Relaxed point defects in Nb2Ti13Sb9Al3 (P63/mcm)

Each is one defect in a periodic cell, named by the atoms that it adds and removes. Nearby atoms may have rearranged, and its site needn't be the most stable one. Unless it was free, the lattice is the bulk crystal's, which may come from another functional.

One interstitial O atom (Al6Nb4OSb18Ti26), relaxed in r2SCAN with the lattice free:
55
Lattice="8.2823 0.0693 0 4.081 -7.149 0 0 0 -16.5701" pbc="T T T"
Ti 6.35 -7.124 -15.189
Sb 9.171 -7.102 -15.21
Ti 2.999 -5.19 -15.174
Sb 5.74 -4.346 -15.183
Sb 1.586 -2.734 -15.234
Ti 7.132 -1.887 -15.194
Ti 8.334 -4.586 -13.862
Ti 4.11 -2.292 -13.843
Al 8.305 0.027 -13.789
Ti 10.101 -7.067 -12.431
O 8.578 -5.841 -12.431
Ti 5.257 -5.185 -12.431
Sb 2.684 -4.327 -12.431
Sb 6.565 -2.734 -12.431
Ti 9.195 -2.15 -12.431
Sb 2.814 -0.228 -12.431
Al 8.305 0.027 -11.073
Ti 8.334 -4.586 -11
Ti 4.11 -2.292 -11.019
Ti 6.35 -7.124 -9.673
Sb 9.171 -7.102 -9.652
Ti 2.999 -5.19 -9.689
Sb 5.74 -4.346 -9.679
Ti 7.132 -1.887 -9.668
Sb 1.586 -2.734 -9.628
Al 4.092 -7.144 -8.29
Nb 4.132 -2.364 -8.261
Nb 8.279 -4.711 -8.236
Ti 10.108 -7.096 -6.914
Ti 5.263 -5.17 -6.92
Sb 2.543 -4.405 -6.881
Sb 6.675 -2.711 -6.877
Ti 1.124 -1.955 -6.894
Sb 3.2 0.021 -6.881
Al 4.096 -7.141 -5.534
Ti 8.278 -4.722 -5.52
Ti 4.124 -2.358 -5.508
Ti 2.998 -5.201 -4.146
Sb 5.729 -4.36 -4.146
Sb 1.588 -2.756 -4.146
Ti 7.158 -1.896 -4.146
Ti 2.268 0.014 -4.146
Sb 5.107 0.041 -4.146
Al 4.096 -7.141 -2.759
Ti 8.278 -4.722 -2.772
Ti 4.124 -2.358 -2.784
Ti 10.108 -7.096 -1.378
Ti 5.263 -5.17 -1.372
Sb 2.543 -4.405 -1.411
Sb 6.675 -2.711 -1.415
Ti 1.124 -1.955 -1.398
Sb 3.2 0.021 -1.411
Nb 8.279 -4.711 -0.056
Al 4.092 -7.144 -0.003
Nb 4.132 -2.364 -0.032
